Relaxed structures: I4/mmm In(001) on P4/mmm TiAlN2(001) [rock salt (100)]

4 cells of In(001) on 5 of TiAlN2(001), with [010] along [120]; the film is strained by −1.2% and −1.2% in the plane and +2.8% along its normal. The learned potential PET-MAD placed the film on the substrate, for up to three pairs of terminations. DFT then relaxed up to 6 Å on each side of the interface, with the rest of the substrate held and the rest of the film rigid, and the same atoms of each slab alone.

The strained slab of I4/mmm In(001) alone (In20), relaxed in r2SCAN+rVV10:
20
Lattice="2.9234 5.8468 0 -5.8468 2.9234 0 0 0 23.04" pbc="T T F"
In 0.015 2.979 6.622
In -2.909 4.439 6.62
In 1.476 5.903 6.62
In -1.448 7.364 6.622
In -2.178 2.26 9.065
In -5.105 3.714 9.065
In -0.707 5.178 9.065
In -3.634 6.632 9.065
In 0.055 3.034 11.522
In -2.868 4.495 11.522
In 1.517 5.957 11.522
In -1.406 7.419 11.522
In -2.14 2.296 13.906
In -5.063 3.757 13.906
In -0.678 5.219 13.906
In -3.601 6.681 13.906
In 0.053 3.029 16.305
In -2.87 4.491 16.305
In 1.515 5.953 16.305
In -1.409 7.414 16.305

The interface (Al15In20N30Ti15), relaxed in r2SCAN+rVV10:
80
Lattice="2.9234 5.8468 0 -5.8468 2.9234 0 0 0 36" pbc="T T F"
N -2.929 2.923 6.544
N -0.005 2.923 6.544
N -2.929 5.846 6.544
N -0.005 5.846 6.544
N 2.918 5.846 6.544
Ti -1.467 1.46 6.593
Ti -4.39 4.384 6.593
Ti -1.467 4.384 6.593
Ti 1.457 4.384 6.593
Ti -1.467 7.307 6.593
Al 0 0 8.601
N -1.463 1.462 8.601
Al -2.923 2.924 8.601
Al 0 2.923 8.601
N -4.386 4.385 8.601
N -1.463 4.385 8.601
N 1.461 4.385 8.601
Al -2.923 5.847 8.601
Al 0 5.847 8.601
N -1.463 7.309 8.601
N 0 0 10.68
Ti -1.462 1.462 10.68
N -2.923 2.923 10.68
N 0 2.923 10.68
Ti -4.385 4.385 10.68
Ti -1.462 4.385 10.68
Ti 1.462 4.385 10.68
N -2.923 5.847 10.68
N 0 5.847 10.68
Ti -1.462 7.308 10.68
N -1.462 1.462 12.766
Al -2.921 2.923 12.792
Al -0.001 2.92 12.791
N -4.383 4.386 12.766
N -1.463 4.387 12.766
N 1.463 4.383 12.766
Al -2.924 5.846 12.802
Al 0.001 5.849 12.791
Al 2.92 5.847 12.791
N -1.464 7.307 12.766
N -2.922 2.924 14.836
N 0 2.921 14.835
N -0.001 5.849 14.835
N 2.921 5.846 14.835
Ti -1.462 1.461 14.944
Ti -4.402 4.371 14.923
Ti -1.448 4.368 14.923
Ti 1.448 4.402 14.923
N -2.924 5.846 14.852
Ti -1.445 7.322 14.923
N -4.366 4.39 16.946
N -1.467 4.405 16.946
N 1.466 4.365 16.946
Al -2.924 5.846 16.923
N -1.483 7.303 16.947
N -1.461 1.461 16.972
Al 0.009 2.918 17.149
Al 2.918 5.837 17.15
Al -2.92 2.933 17.151
Al -0.01 5.851 17.151
In 0.485 2.748 19.975
In -2.741 3.383 19.972
In -0.455 6.006 19.98
In -3.078 8.295 19.983
In -2.899 5.832 21.96
In -1.433 1.47 22.258
In -4.355 2.915 22.54
In 0.053 4.388 22.541
In 0.808 2.199 24.785
In -2.115 3.66 24.785
In 2.27 5.122 24.785
In -0.654 6.584 24.785
In -1.387 1.461 27.17
In -4.31 2.923 27.17
In 0.075 4.384 27.17
In -2.849 5.846 27.17
In 0.806 2.194 29.569
In -2.118 3.656 29.569
In 2.267 5.118 29.569
In -0.656 6.58 29.569
